Relaxed structures from a DFT study of interstitial Cr at the Frank partial of interstitial type in Si (Fd-3m)

They can include metastable forms and reference structures, such as a clean host or a free molecule. Learned potentials proposed many of the starting structures, and made any amorphous part.

The defect in the dipole's cell (CrSi624, charge +1, net moment 4.2 μB), relaxed in r2SCAN:
625
Lattice="20.0514 -20.3168 -0.0005 20.2121 20.3168 -0.0013 0 0 15.3992" pbc="T T T"
Si 25.356 -12.395 0.019
Si 18.649 -9.761 0.019
Si 14.118 -9.167 0.006
Si 20.899 -9.008 0.035
Si 14.138 -6.775 0.041
Si 27.785 3 0.049
Si 23.301 5.945 0.026
Si 18.8 9.015 0.03
Si 21.045 9.775 0.005
Si 14.347 12.38 0.03
Si 16.625 12.944 -0.002
Si 25.372 -10.052 0.051
Si 27.658 -9.533 0.09
Si 27.663 -7.154 0.101
Si 20.929 -6.656 0.067
Si 29.948 -6.653 0.097
Si 23.209 -5.964 0.084
Si 16.372 -5.903 0.06
Si 23.252 -3.584 0.114
Si 16.384 -3.524 0.105
Si 25.54 -2.866 0.143
Si 11.805 -2.815 0.115
Si 18.659 -2.742 0.107
Si 18.669 -0.369 0.148
Si 20.919 0.386 0.116
Si 21.001 2.759 0.083
Si 16.446 3.596 0.118
Si 23.266 3.566 0.054
Si 16.493 5.97 0.085
Si 9.776 6.554 0.124
Si 18.77 6.666 0.058
Si 12.046 7.122 0.108
Si 12.046 9.5 0.093
Si 14.33 10.037 0.056
Si 29.952 -4.296 0.174
Si 25.374 -0.431 0.167
Si 14.162 2.883 0.153
Si 9.757 4.157 0.172
Si 14.176 0.465 0.264
Si 11.915 -0.3 0.419
Si 27.474 0.603 0.512
Si 8.307 -1.338 1.479
Si 6.021 -1.134 1.608
Si 33.728 -1.157 1.743
Si 5.958 1.128 1.67
Si 33.58 1.102 1.725
Si 31.258 1.275 1.678
Si 22.098 18.351 1.748
Si 19.744 -19.147 1.78
Si 6.39 -4.763 1.844
Si 8.509 -3.634 1.841
Si 35.851 -1.962 1.79
Cr 29.31 -0.66 1.808
Si 3.848 1.96 1.756
Si 37.805 1.974 1.774
Si 31.152 3.621 1.85
Si 22.137 16.011 1.842
Si 19.952 19.159 1.775
Si 24.115 -16.056 1.88
Si 17.556 -16 1.859
Si 19.751 -15.202 1.871
Si 26.44 -13.25 1.944
Si 13.068 -13.222 1.878
Si 19.752 -12.87 1.906
Si 15.255 -12.242 1.898
Si 21.988 -12.138 1.923
Si 15.272 -9.881 1.929
Si 10.812 -9.562 1.892
Si 17.501 -9.023 1.946
Si 10.861 -7.186 1.887
Si 33.342 -4.761 1.929
Si 35.634 -4.265 1.891
Si 26.608 3.835 1.918
Si 6.361 4.741 1.903
Si 33.285 4.759 1.854
Si 26.655 6.207 1.904
Si 28.831 7.253 1.879
Si 22.19 9.044 1.933
Si 28.885 9.622 1.884
Si 24.415 9.91 1.912
Si 17.714 12.144 1.924
Si 24.43 12.262 1.885
Si 19.945 12.882 1.898
Si 26.617 13.229 1.865
Si 19.944 15.212 1.866
Si 28.743 -10.447 2.02
Si 22.017 -9.802 1.957
Si 24.294 -9.173 1.976
Si 31.016 -7.538 2.034
Si 24.333 -6.806 2.001
Si 17.522 -6.661 1.982
Si 26.615 -6.178 2.019
Si 12.983 -6.031 1.969
Si 19.784 -5.884 1.995
Si 26.726 -3.764 2.029
Si 12.972 -3.596 2.03
Si 19.815 -3.522 2.029
Si 22.099 -2.784 2.036
Si 15.232 -2.741 2.039
Si 22.011 -0.408 2.046
Si 24.217 0.386 2.039
Si 17.586 2.794 2.046
Si 24.407 2.798 1.979
Si 19.869 3.532 2.018
Si 19.908 5.895 1.986
Si 13.11 6.192 2.037
Si 22.164 6.684 1.961
Si 15.389 6.814 2.009
Si 8.695 7.49 2.034
Si 15.415 9.176 1.982
Si 17.689 9.81 1.954
Si 10.968 10.409 2.024
Si 13.266 13.23 1.958
Si 29.04 -3.168 2.062
Si 17.564 0.419 2.1
Si 10.79 3.151 2.131
Si 13.07 3.788 2.071
Si 15.302 -0.347 2.163
Si 10.879 0.715 2.421
Si 27.485 0.759 3.125
Si 8.829 -0.068 3.342
Si 5.041 -1.923 3.554
Si 7.155 1.596 3.589
Si 34.636 1.921 3.628
Si 20.758 -18.34 3.705
Si 32.623 -1.633 3.718
Si 2.886 -1.154 3.664
Si 36.862 -1.151 3.705
Si 31.015 0.078 3.705
Si 2.845 1.159 3.681
Si 36.799 1.163 3.688
Si 18.947 18.349 3.704
Si 20.827 -15.998 3.791
Si 23.045 -15.258 3.807
Si 16.456 -15.234 3.786
Si 16.428 -12.909 3.819
Si 23.077 -12.944 3.844
Si 18.642 -12.097 3.833
Si 11.959 -10.223 3.818
Si 9.713 -6.537 3.804
Si 5.187 -4.213 3.76
Si 9.733 -4.148 3.789
Si 27.802 3.062 3.775
Si 7.44 3.883 3.825
Si 29.96 4.211 3.777
Si 34.497 4.219 3.772
Si 29.986 6.592 3.797
Si 32.124 7.731 3.803
Si 25.569 9.218 3.849
Si 27.74 10.263 3.816
Si 21.054 12.115 3.827
Si 27.788 12.625 3.797
Si 16.625 12.944 3.848
Si 23.264 12.93 3.808
Si 23.229 15.249 3.773
Si 16.656 15.258 3.816
Si 18.869 16.007 3.788
Si 25.358 -12.389 3.868
Si 25.377 -10.045 3.899
Si 18.656 -9.754 3.867
Si 27.663 -9.519 3.939
Si 14.121 -9.163 3.856
Si 20.907 -8.999 3.883
Si 27.671 -7.134 3.944
Si 14.14 -6.772 3.89
Si 20.943 -6.645 3.913
Si 16.375 -5.9 3.91
Si 23.229 -5.948 3.924
Si 32.268 -3.916 3.867
Si 23.3 -3.562 3.945
Si 25.611 -2.834 3.931
Si 25.493 -0.386 3.862
Si 21.021 2.756 3.945
Si 23.29 3.555 3.923
Si 23.315 5.935 3.889
Si 16.494 5.972 3.937
Si 18.77 6.667 3.911
Si 25.538 6.837 3.876
Si 18.8 9.017 3.881
Si 12.045 9.5 3.947
Si 21.045 9.775 3.858
Si 14.329 10.036 3.907
Si 14.348 12.378 3.881
Si 29.951 -6.599 3.976
Si 29.956 -4.22 3.995
Si 16.389 -3.522 3.956
Si 11.804 -2.815 3.966
Si 18.667 -2.739 3.959
Si 18.7 -0.367 4.022
Si 20.968 0.383 4.005
Si 14.162 2.885 4.005
Si 16.447 3.597 3.972
Si 9.755 4.158 4.022
Si 9.775 6.555 3.975
Si 12.045 7.122 3.96
Si 14.175 0.466 4.117
Si 28.899 -0.712 4.207
Si 11.914 -0.299 4.271
Si 8.303 -1.338 5.328
Si 6.016 -1.133 5.456
Si 5.952 1.129 5.52
Si 19.745 -19.144 5.628
Si 33.834 -1.132 5.617
Si 33.788 1.136 5.599
Si 31.529 1.412 5.558
Si 3.842 1.961 5.606
Si 37.807 1.977 5.624
Si 22.095 18.355 5.599
Si 19.947 19.161 5.628
Si 24.114 -16.055 5.73
Si 17.553 -15.996 5.708
Si 19.75 -15.202 5.72
Si 13.085 -13.197 5.728
Si 15.268 -12.226 5.748
Si 10.812 -9.573 5.744
Si 10.861 -7.194 5.739
Si 6.389 -4.762 5.694
Si 35.649 -4.268 5.746
Si 8.508 -3.633 5.691
Si 35.925 -1.973 5.652
Si 31.179 3.698 5.704
Si 33.307 4.796 5.705
Si 28.839 7.223 5.737
Si 28.888 9.601 5.739
Si 24.43 12.264 5.738
Si 19.944 12.884 5.749
Si 26.616 13.231 5.717
Si 19.943 15.214 5.716
Si 22.135 16.015 5.692
Si 26.44 -13.248 5.793
Si 19.752 -12.87 5.755
Si 21.988 -12.14 5.771
Si 15.28 -9.869 5.778
Si 22.015 -9.804 5.806
Si 24.291 -9.177 5.824
Si 17.51 -9.013 5.795
Si 24.322 -6.812 5.85
Si 17.533 -6.651 5.83
Si 12.983 -6.034 5.819
Si 19.798 -5.874 5.841
Si 33.355 -4.763 5.783
Si 24.468 2.775 5.84
Si 26.719 3.625 5.817
Si 6.359 4.743 5.752
Si 19.912 5.894 5.837
Si 26.716 6.066 5.786
Si 22.17 6.679 5.815
Si 22.192 9.04 5.785
Si 15.414 9.177 5.833
Si 17.687 9.811 5.805
Si 24.415 9.911 5.77
Si 17.713 12.146 5.775
Si 13.272 13.23 5.811
Si 28.743 -10.441 5.869
Si 31.02 -7.529 5.891
Si 26.602 -6.191 5.867
Si 26.65 -3.775 5.894
Si 12.973 -3.598 5.88
Si 19.84 -3.51 5.871
Si 22.139 -2.778 5.873
Si 15.233 -2.742 5.888
Si 22.19 -0.401 5.895
Si 24.484 0.384 5.891
Si 17.591 2.793 5.897
Si 19.876 3.531 5.87
Si 13.069 3.789 5.921
Si 13.108 6.193 5.888
Si 15.388 6.815 5.86
Si 8.695 7.494 5.883
Si 10.967 10.416 5.877
Si 28.968 -3.325 6.048
Si 15.303 -0.348 6.014
Si 17.567 0.417 5.952
Si 10.788 3.151 5.98
Si 10.875 0.715 6.27
Si 29.026 -0.972 6.514
Si 8.825 -0.067 7.191
Si 5.039 -1.921 7.404
Si 30.985 0.034 7.355
Si 7.151 1.597 7.438
Si 32.642 -1.622 7.531
Si 2.885 -1.151 7.515
Si 2.84 1.162 7.533
Si 34.721 1.946 7.529
Si 20.75 -18.339 7.562
Si 20.824 -15.997 7.642
Si 16.463 -15.224 7.639
Si 5.185 -4.21 7.609
Si 9.732 -4.15 7.638
Si 36.885 -1.149 7.58
Si 36.86 1.165 7.572
Si 34.506 4.236 7.63
Si 27.789 12.62 7.645
Si 23.228 15.253 7.622
Si 18.874 16.007 7.642
Si 18.965 18.348 7.571
Si 23.043 -15.259 7.658
Si 16.433 -12.903 7.671
Si 23.076 -12.945 7.694
Si 25.357 -12.39 7.718
Si 18.646 -12.095 7.684
Si 11.959 -10.232 7.671
Si 25.375 -10.046 7.749
Si 18.655 -9.755 7.718
Si 14.121 -9.166 7.706
Si 20.904 -9.005 7.733
Si 14.143 -6.773 7.739
Si 9.713 -6.54 7.653
Si 32.279 -3.905 7.708
Si 7.439 3.884 7.673
Si 29.962 4.175 7.652
Si 23.328 5.919 7.736
Si 29.983 6.566 7.659
Si 25.561 6.797 7.713
Si 32.123 7.719 7.657
Si 18.799 9.016 7.729
Si 25.58 9.191 7.688
Si 21.044 9.776 7.705
Si 27.742 10.255 7.664
Si 21.054 12.116 7.675
Si 14.349 12.378 7.735
Si 16.627 12.943 7.701
Si 23.262 12.935 7.655
Si 16.661 15.256 7.672
Si 27.661 -9.519 7.789
Si 27.666 -7.135 7.799
Si 20.934 -6.653 7.765
Si 23.215 -5.966 7.778
Si 16.379 -5.9 7.758
Si 23.263 -3.588 7.807
Si 16.396 -3.52 7.802
Si 25.552 -2.884 7.827
Si 11.803 -2.817 7.815
Si 18.678 -2.739 7.801
Si 21.027 0.378 7.824
Si 21.041 2.751 7.789
Si 27.905 2.822 7.753
Si 23.316 3.538 7.771
Si 16.446 3.596 7.818
Si 16.493 5.97 7.784
Si 9.774 6.557 7.823
Si 18.769 6.667 7.758
Si 12.043 7.125 7.81
Si 12.044 9.504 7.8
Si 14.329 10.037 7.758
Si 29.954 -6.634 7.856
Si 29.981 -4.266 7.941
Si 25.552 -0.459 7.885
Si 18.738 -0.368 7.85
Si 14.162 2.882 7.851
Si 9.754 4.159 7.871
Si 14.171 0.464 7.962
Si 11.912 -0.301 8.119
Si 27.813 0.29 8.105
Si 8.302 -1.338 9.176
Si 6.015 -1.132 9.306
Si 31.426 1.331 9.318
Si 5.949 1.129 9.37
Si 33.71 1.133 9.408
Si 19.76 -19.144 9.501
Si 6.389 -4.762 9.542
Si 8.507 -3.634 9.539
Si 35.894 -1.967 9.506
Si 33.794 -1.129 9.465
Si 3.838 1.96 9.459
Si 37.828 1.981 9.509
Si 22.137 16.018 9.542
Si 22.104 18.357 9.456
Si 19.959 19.163 9.491
Si 24.113 -16.056 9.58
Si 17.555 -15.993 9.563
Si 19.751 -15.2 9.572
Si 13.079 -13.211 9.582
Si 26.439 -13.249 9.643
Si 19.753 -12.869 9.607
Si 15.263 -12.234 9.599
Si 21.988 -12.14 9.623
Si 15.276 -9.876 9.629
Si 10.812 -9.575 9.594
Si 17.505 -9.019 9.646
Si 10.862 -7.195 9.588
Si 33.35 -4.758 9.631
Si 35.645 -4.266 9.598
Si 31.185 3.642 9.556
Si 6.359 4.742 9.602
Si 33.302 4.778 9.565
Si 26.716 6.05 9.639
Si 28.836 7.216 9.591
Si 22.192 9.039 9.628
Si 28.888 9.596 9.59
Si 24.416 9.906 9.603
Si 17.716 12.144 9.625
Si 24.43 12.261 9.578
Si 19.945 12.884 9.598
Si 26.616 13.23 9.563
Si 19.947 15.214 9.567
Si 28.742 -10.443 9.72
Si 22.013 -9.805 9.657
Si 24.29 -9.179 9.676
Si 24.316 -6.815 9.704
Si 17.527 -6.657 9.68
Si 26.599 -6.201 9.728
Si 12.984 -6.035 9.667
Si 19.79 -5.881 9.693
Si 12.974 -3.599 9.727
Si 19.824 -3.517 9.726
Si 22.113 -2.787 9.734
Si 15.236 -2.742 9.733
Si 17.592 2.792 9.739
Si 24.467 2.755 9.701
Si 19.877 3.528 9.708
Si 26.73 3.603 9.68
Si 19.912 5.892 9.68
Si 13.109 6.187 9.733
Si 22.17 6.677 9.654
Si 15.387 6.813 9.707
Si 8.694 7.493 9.733
Si 15.415 9.174 9.68
Si 17.688 9.81 9.653
Si 10.968 10.408 9.737
Si 13.268 13.233 9.662
Si 31.02 -7.538 9.766
Si 26.634 -3.791 9.758
Si 22.141 -0.409 9.77
Si 17.577 0.416 9.78
Si 24.412 0.357 9.793
Si 10.787 3.15 9.828
Si 13.068 3.785 9.767
Si 28.916 -3.171 9.855
Si 15.309 -0.348 9.851
Si 10.873 0.715 10.117
Si 28.814 -0.723 10.187
Si 8.826 -0.067 11.038
Si 30.853 0.037 11.159
Si 5.045 -1.921 11.257
Si 7.153 1.596 11.286
Si 20.761 -18.339 11.428
Si 32.553 -1.612 11.354
Si 2.891 -1.153 11.372
Si 36.869 -1.15 11.427
Si 2.847 1.16 11.394
Si 36.798 1.164 11.417
Si 34.634 1.923 11.367
Si 18.953 18.349 11.42
Si 20.827 -15.997 11.494
Si 23.045 -15.258 11.508
Si 16.457 -15.234 11.493
Si 16.426 -12.911 11.522
Si 23.076 -12.944 11.545
Si 18.64 -12.101 11.535
Si 11.958 -10.235 11.521
Si 9.713 -6.538 11.501
Si 5.187 -4.211 11.458
Si 9.733 -4.149 11.485
Si 7.439 3.882 11.523
Si 29.956 4.157 11.498
Si 34.499 4.22 11.487
Si 29.986 6.553 11.508
Si 25.544 6.819 11.543
Si 32.12 7.716 11.507
Si 25.572 9.207 11.526
Si 21.042 9.776 11.55
Si 27.739 10.26 11.51
Si 21.054 12.115 11.523
Si 27.788 12.623 11.491
Si 16.63 12.942 11.55
Si 23.261 12.937 11.497
Si 16.663 15.255 11.52
Si 23.229 15.254 11.469
Si 18.874 16.007 11.49
Si 25.358 -12.39 11.569
Si 25.375 -10.046 11.601
Si 18.65 -9.76 11.568
Si 27.663 -9.522 11.641
Si 14.119 -9.168 11.556
Si 20.899 -9.009 11.584
Si 14.139 -6.776 11.59
Si 20.927 -6.658 11.616
Si 23.207 -5.97 11.632
Si 16.374 -5.903 11.609
Si 32.259 -3.9 11.552
Si 21.021 2.753 11.635
Si 27.876 2.833 11.643
Si 23.292 3.547 11.608
Si 23.316 5.927 11.579
Si 16.492 5.97 11.631
Si 18.768 6.666 11.602
Si 18.799 9.016 11.577
Si 12.05 9.482 11.644
Si 14.331 10.032 11.605
Si 14.353 12.374 11.579
Si 27.661 -7.137 11.655
Si 29.93 -6.569 11.688
Si 23.248 -3.593 11.662
Si 16.387 -3.524 11.653
Si 25.535 -2.886 11.69
Si 11.805 -2.817 11.662
Si 18.664 -2.742 11.654
Si 18.699 -0.37 11.7
Si 20.966 0.38 11.674
Si 14.161 2.882 11.698
Si 16.445 3.595 11.662
Si 9.754 4.156 11.72
Si 9.774 6.553 11.672
Si 12.047 7.11 11.658
Si 29.939 -4.158 11.76
Si 25.507 -0.46 11.773
Si 14.173 0.464 11.804
Si 11.914 -0.301 11.962
Si 27.757 0.307 12.05
Si 8.309 -1.337 13.026
Si 6.023 -1.133 13.158
Si 5.961 1.128 13.222
Si 31.315 1.299 13.178
Si 19.731 -19.146 13.347
Si 35.853 -1.962 13.339
Si 33.736 -1.144 13.29
Si 33.619 1.118 13.261
Si 3.853 1.961 13.311
Si 22.099 18.353 13.306
Si 19.952 19.16 13.338
Si 24.115 -16.055 13.43
Si 17.553 -16 13.413
Si 19.749 -15.204 13.422
Si 13.072 -13.219 13.432
Si 15.257 -12.239 13.449
Si 10.81 -9.572 13.442
Si 10.86 -7.193 13.436
Si 6.391 -4.76 13.391
Si 35.64 -4.266 13.438
Si 8.51 -3.632 13.388
Si 37.788 1.973 13.352
Si 31.161 3.627 13.415
Si 33.289 4.766 13.417
Si 28.833 7.225 13.432
Si 28.886 9.603 13.434
Si 24.406 9.925 13.44
Si 24.427 12.273 13.421
Si 19.946 12.882 13.448
Si 26.616 13.234 13.41
Si 19.945 15.212 13.418
Si 22.137 16.012 13.393
Si 26.44 -13.251 13.493
Si 19.749 -12.873 13.457
Si 21.985 -12.143 13.473
Si 15.273 -9.88 13.479
Si 22.01 -9.808 13.507
Si 24.286 -9.183 13.527
Si 17.501 -9.022 13.496
Si 17.522 -6.66 13.531
Si 12.982 -6.034 13.517
Si 19.784 -5.884 13.544
Si 33.35 -4.765 13.468
Si 24.426 2.777 13.541
Si 26.666 3.69 13.496
Si 6.361 4.741 13.452
Si 19.903 5.896 13.528
Si 26.688 6.109 13.473
Si 22.159 6.686 13.498
Si 22.187 9.046 13.475
Si 15.416 9.174 13.531
Si 17.69 9.809 13.504
Si 17.716 12.143 13.475
Si 13.268 13.226 13.5
Si 28.743 -10.449 13.568
Si 31.02 -7.55 13.568
Si 24.311 -6.819 13.556
Si 26.592 -6.207 13.583
Si 26.619 -3.796 13.615
Si 12.971 -3.599 13.578
Si 19.814 -3.521 13.577
Si 22.1 -2.786 13.587
Si 15.23 -2.743 13.585
Si 22.072 -0.408 13.608
Si 17.549 0.418 13.63
Si 24.312 0.378 13.616
Si 17.581 2.793 13.588
Si 19.863 3.534 13.555
Si 13.071 3.784 13.619
Si 13.111 6.187 13.587
Si 15.39 6.813 13.557
Si 8.695 7.489 13.583
Si 10.969 10.4 13.561
Si 28.898 -3.178 13.748
Si 15.292 -0.348 13.702
Si 10.789 3.15 13.678
Si 10.881 0.714 13.967
Si 28.721 -0.722 14.232
Si 8.833 -0.069 14.891
Si 5.046 -1.924 15.105
Si 30.84 -0.042 15.06
Si 7.161 1.596 15.139
Si 32.548 -1.661 15.207
Si 2.893 -1.154 15.216
Si 2.848 1.159 15.234
Si 34.58 1.909 15.215
Si 20.761 -18.34 15.261
Si 20.827 -15.998 15.342
Si 16.455 -15.239 15.34
Si 5.188 -4.213 15.309
Si 9.733 -4.146 15.336
Si 36.843 -1.154 15.263
Si 36.758 1.159 15.265
Si 29.94 4.187 15.344
Si 34.496 4.211 15.331
Si 27.787 12.63 15.34
Si 23.231 15.248 15.322
Si 18.868 16.006 15.339
Si 18.934 18.349 15.262
Si 23.045 -15.259 15.358
Si 16.423 -12.915 15.371
Si 23.075 -12.946 15.395
Si 18.637 -12.102 15.384
Si 11.957 -10.228 15.37
Si 9.712 -6.535 15.35
Si 32.253 -3.95 15.39
Si 7.442 3.883 15.373
Si 29.982 6.577 15.355
Si 25.513 6.875 15.373
Si 32.119 7.724 15.355
Si 25.557 9.244 15.365
Si 27.737 10.27 15.355
Si 21.056 12.114 15.375
Si 23.266 12.928 15.353
Si 16.654 15.259 15.367
